Relaxed surfaces of ZrMoSb4 (Cm)

Miller indices refer to the conventional cell with roughly a = 10.4 Å, b = 3.7 Å, c = 8.5 Å, beta = 119.7°. A slab's termination, or an adsorbate's site, needn't be the most stable one. Unless it was free, the lattice is the bulk crystal's, which may come from another functional.

A (20-1) slab with OH added as an adsorbate (1 H, 4 Mo, 1 O, 16 Sb and 4 Zr atoms), relaxed in RPBE with the first 12 atoms held:
26
Lattice="7.3854 0 0 1.8464 7.5404 0 0 0 23.3105" pbc="T T F"
Sb 1.846 2.624 6.237
Sb 5.539 2.624 6.237
Sb 1.846 6.382 6.554
Sb 5.539 6.382 6.554
Mo 3.692 4.415 7.431
Mo 7.385 4.415 7.431
Zr 3.693 1.39 8.402
Zr 7.385 1.39 8.402
Sb 3.693 6.665 9.075
Sb 7.385 6.665 9.075
Sb 1.846 3.589 9.375
Sb 5.539 3.589 9.375
Sb 3.685 1.641 11.469
Sb 7.402 1.639 11.465
Sb 7.391 5.779 11.904
Sb 3.69 5.796 11.983
Mo 5.542 3.706 12.311
Mo 1.848 3.679 12.382
Zr 5.55 0.717 13.581
Zr 1.846 0.679 13.983
Sb 3.773 3.036 14.422
Sb 7.317 3.039 14.416
Sb 5.576 5.744 14.448
Sb 1.782 5.847 14.434
O 1.867 0.72 15.94
H 1.857 1.263 16.739

A (20-1) slab with OH added as an adsorbate (1 H, 4 Mo, 1 O, 16 Sb and 4 Zr atoms), relaxed in RPBE with the first 12 atoms held:
26
Lattice="7.3854 0 0 1.8464 7.5404 0 0 0 23.3105" pbc="T T F"
Sb 1.846 2.624 6.237
Sb 5.539 2.624 6.237
Sb 1.846 6.382 6.554
Sb 5.539 6.382 6.554
Mo 3.692 4.415 7.431
Mo 7.385 4.415 7.431
Zr 3.693 1.39 8.402
Zr 7.385 1.39 8.402
Sb 3.693 6.665 9.075
Sb 7.385 6.665 9.075
Sb 1.846 3.589 9.375
Sb 5.539 3.589 9.375
Sb 7.411 1.548 11.362
Sb 3.677 1.725 11.425
Sb 3.731 5.614 11.921
Sb 7.346 5.828 11.929
Mo 5.759 3.614 12.385
Mo 1.674 3.676 12.382
Zr 1.873 0.681 13.539
Zr 5.436 0.742 13.612
Sb 3.692 3.221 14.393
Sb 1.844 5.958 14.37
Sb 7.431 2.691 14.544
O 3.597 0.091 14.808
Sb 5.938 5.056 14.872
H 3.573 0.416 15.725

A (20-1) slab (4 Mo, 16 Sb and 4 Zr atoms), relaxed in RPBE with the first 12 atoms held:
24
Lattice="7.3854 0 0 1.8464 7.5404 0 0 0 23.3105" pbc="T T F"
Sb 1.846 2.624 6.237
Sb 5.539 2.624 6.237
Sb 1.846 6.382 6.554
Sb 5.539 6.382 6.554
Mo 3.692 4.415 7.431
Mo 7.385 4.415 7.431
Zr 3.693 1.39 8.402
Zr 7.385 1.39 8.402
Sb 3.693 6.665 9.075
Sb 7.385 6.665 9.075
Sb 1.846 3.589 9.375
Sb 5.539 3.589 9.375
Sb 3.696 1.646 11.422
Sb 7.387 1.637 11.423
Sb 3.694 5.753 11.946
Sb 7.387 5.759 11.945
Mo 1.845 3.665 12.383
Mo 5.545 3.666 12.383
Zr 1.849 0.7 13.601
Zr 5.538 0.702 13.603
Sb 1.847 5.89 14.432
Sb 5.543 5.887 14.436
Sb 3.694 2.945 14.467
Sb 7.389 2.942 14.471
